Relaxed structures from a DFT study of a free-standing (10-10) film of 3 cation layers cut from hexagonal (P-3m1) La2O3; indexed on a 3.9 × 3.9 × 6.1 Å cell, bare

They can include metastable forms, forms that only their symmetry keeps from distorting, and reference structures, such as a clean host or a free molecule. Many lattices were held, and may come from another functional. Learned potentials proposed many of the starting structures, and made any amorphous part.

A film (6 La and 9 O atoms), relaxed in r2SCAN+rVV10:
15
Lattice="3.9274 0 0 0 6.0785 0 0 0 24.1" pbc="T T F"
O 2.238 3.745 6.976
La 0.329 4.638 7.488
O 1.848 0.066 8.958
O 0.053 3.788 9.66
La 3.912 1.409 9.879
La 2.007 4.52 10.841
O 1.961 2.135 10.982
O 0.001 6.077 12.051
O 1.969 3.942 13.121
La 1.923 1.557 13.262
La 0.017 4.668 14.224
O 3.876 2.288 14.442
O 2.082 6.011 15.145
La 3.599 1.44 16.615
O 1.691 2.337 17.124

A film (6 La and 9 O atoms), relaxed in r2SCAN+rVV10:
15
Lattice="3.9274 0 0 0 6.0785 0 0 0 23.5" pbc="T T F"
O 0.047 2.663 7
La 0.044 4.775 7.2
O 2.007 5.809 8.073
La 0.035 1.712 9.034
O 0.04 4.076 9.354
O 1.999 2.109 10.269
La 2.006 4.71 10.486
O 0.032 6.024 11.744
O 1.992 3.9 12.621
La 1.954 1.552 12.695
La 0.053 4.66 13.788
O 3.901 2.267 13.894
O 2.083 6.035 14.624
La 3.62 1.488 16.053
O 1.712 2.444 16.5

A film (6 La and 9 O atoms), relaxed in r2SCAN+rVV10:
15
Lattice="3.9274 0 0 0 6.0785 0 0 0 24.4" pbc="T T F"
O 0.044 5.551 6.993
La 1.997 4.845 7.686
O 2.038 0.17 9.44
O 0.099 3.754 9.755
La 0.081 1.414 10.125
La 2.063 4.485 11.215
O 2.05 2.162 11.329
O 0.088 5.964 12.375
O 2.05 3.904 13.477
La 2.004 1.515 13.579
La 0.1 4.626 14.573
O 0.03 2.232 14.747
O 2.167 5.981 15.484
La 3.672 1.418 16.926
O 1.766 2.341 17.407

A film (6 La and 9 O atoms), relaxed in r2SCAN+rVV10:
15
Lattice="3.9274 0 0 0 6.0785 0 0 0 23.5" pbc="T T F"
O 1.677 3.633 7.006
La 3.583 4.596 7.444
O 2.051 0.052 8.867
O 3.866 3.822 9.603
La 0.018 1.429 9.704
La 1.919 4.537 10.799
O 1.957 2.188 10.871
O 3.924 0.066 11.749
La 1.969 1.38 13.006
O 1.962 3.979 13.224
O 0.003 2.014 14.14
La 3.924 4.377 14.46
O 1.968 0.28 15.421
La 0.003 1.314 16.294
O 3.921 3.426 16.494
